Relaxed surfaces of CuBBe2Se4 (I-42m)

Miller indices refer to the conventional cell with roughly a = 5.2 Å, c = 10.1 Å. A slab's termination, or an adsorbate's site, needn't be the most stable one. Unless it was free, the lattice is the bulk crystal's, which may come from another functional.

A (110) slab (3 B, 6 Be, 3 Cu and 12 Se atoms), relaxed in r2SCAN+rVV10 with the first 8 atoms held:
24
Lattice="6.1849 0 0 -1.7916 5.9197 0 0 0 23.5314" pbc="T T F"
Se 3.19 2.223 10.756
Be 3.092 0 10.933
Be -0.896 2.96 10.933
Se -0.799 5.183 11.109
B 0 0 12.776
Se 0 2.075 12.776
Cu 2.197 2.96 12.776
Se 2.407 5.319 12.776
Se -0.751 5.147 6.736
Se 3.086 2.3 7.356
Be 2.692 0.111 7.701
Be 5.067 3.311 7.701
Cu -1.599 5.776 8.881
Se 0.205 2.298 9.111
B 2.171 2.979 9.076
Se 2.253 5.058 9.111
Se -0.781 5.17 14.412
Be -0.89 2.957 14.653
Be 1.305 5.915 14.653
Se 3.181 2.229 14.849
B 1.879 3.196 15.985
Cu 5.877 0.228 16.057
Se 0.151 2.451 16.563
Se 2.091 5.065 16.563

A (102) slab (6 B, 12 Be, 6 Cu and 24 Se atoms), relaxed in r2SCAN+rVV10:
48
Lattice="5.2127 0 0 0 14.3998 0 0 0 23.3089" pbc="T T F"
Se 4.168 5.533 6.821
Se 3.719 1.971 6.888
Se 3.995 8.813 7.165
Se 3.753 12.412 7.193
Cu 4.895 0.058 7.512
Be 4.86 3.599 7.588
B 4.928 7.123 7.648
Be 4.923 10.718 7.773
Be 2.77 1.672 8.824
Cu 2.78 5.277 8.795
Se 1.245 7.134 8.919
Se 1.504 10.776 8.909
B 2.676 12.526 8.923
Se 1.274 3.415 9.044
Be 2.621 8.897 8.959
Se 1.493 14.224 8.977
Se 4.092 1.726 10.678
Cu 0.036 10.621 10.745
Se 3.83 12.525 10.675
Be 0.079 14.228 10.724
B 0.087 3.415 10.755
Se 4.108 5.128 10.785
Be 0.069 7.012 10.836
Se 3.843 8.714 10.829
Se 1.236 3.451 12.48
Be 2.675 5.153 12.473
Se 1.502 7.037 12.524
Cu 2.643 1.544 12.564
B 2.694 8.75 12.554
Se 1.486 10.439 12.631
Be 2.686 12.336 12.585
Se 1.224 14.039 12.634
Se 3.881 8.75 14.265
Se 4.1 12.341 14.332
Se 4.11 1.389 14.4
Be 0.015 3.267 14.35
Se 3.852 5.031 14.39
B 0.07 14.039 14.386
Cu 0.173 6.888 14.514
Be 0.163 10.493 14.485
Be 2.316 1.447 15.536
B 2.322 5.042 15.661
Be 2.254 8.566 15.721
Cu 2.288 12.107 15.797
Se 1.389 3.352 16.144
Se 1.146 14.152 16.116
Se 1.112 10.193 16.421
Se 1.561 6.632 16.488

A (103) slab (8 B, 16 Be, 8 Cu and 32 Se atoms), relaxed in r2SCAN+rVV10 with the first 22 atoms held:
64
Lattice="9.6227 0 0 2.8237 10.0357 0 0 0 25.3195" pbc="T T F"
Se 1.287 0.862 10.85
Se 2.699 5.88 10.85
B 3.975 4.297 11.262
B 5.387 9.314 11.262
Se 5.89 4.982 11.674
Se 7.302 10 11.674
Be 7.375 3.34 11.961
Be 8.787 8.358 11.961
Se 9.362 4.264 12.382
Se 10.774 9.282 12.382
Cu 1.151 2.384 12.66
Cu 2.563 7.401 12.66
Se 3.337 3.252 12.938
Se 4.749 8.27 12.938
Be 4.551 1.427 13.358
Be 5.963 6.445 13.358
Se 6.674 2.054 13.645
Se 8.086 7.072 13.645
B 7.95 0.471 14.057
B 9.362 5.488 14.057
Se 9.865 1.156 14.469
Se 11.277 6.174 14.469
Se 2.341 1.078 7.172
Se 3.74 6.031 7.196
Cu 0.4 0.027 7.612
Se 7.009 4.615 7.834
Se 8.387 9.665 7.795
Be 4.839 4.569 8.17
Be 6.231 9.546 8.173
Se 10.104 3.885 8.745
B 8.174 3.466 8.888
B 9.492 8.495 8.867
Se 11.471 8.785 8.874
Be 3.387 6.986 9.02
Be 1.925 2.151 9.067
Se 3.967 3.075 9.576
Se 5.365 8.094 9.578
Cu 5.342 1.103 9.737
Cu 6.744 6.115 9.731
Se 7.532 2.04 10.14
Se 8.921 7.072 10.139
Be 10.244 5.22 10.533
Be 8.825 0.241 10.592
Be 4.518 9.574 14.729
Be 3.087 4.528 14.785
Se 3.741 0.399 15.18
Se 5.173 5.419 15.179
Cu 6.548 3.475 15.581
Cu 7.928 8.485 15.59
Se 8.742 4.446 15.748
Se 10.147 9.448 15.736
Be 9.989 2.581 16.259
Be 11.274 7.484 16.296
B 3.94 1.951 16.424
Se 3.888 8.215 16.437
B 5.423 6.928 16.461
Se 2.514 3.311 16.581
Be 7.32 1.117 17.126
Be 8.798 6.161 17.166
Se 5.541 2.329 17.48
Se 6.971 7.346 17.531
Cu 3.362 10.01 17.71
Se 9.052 1.885 18.139
Se 10.491 6.85 18.13
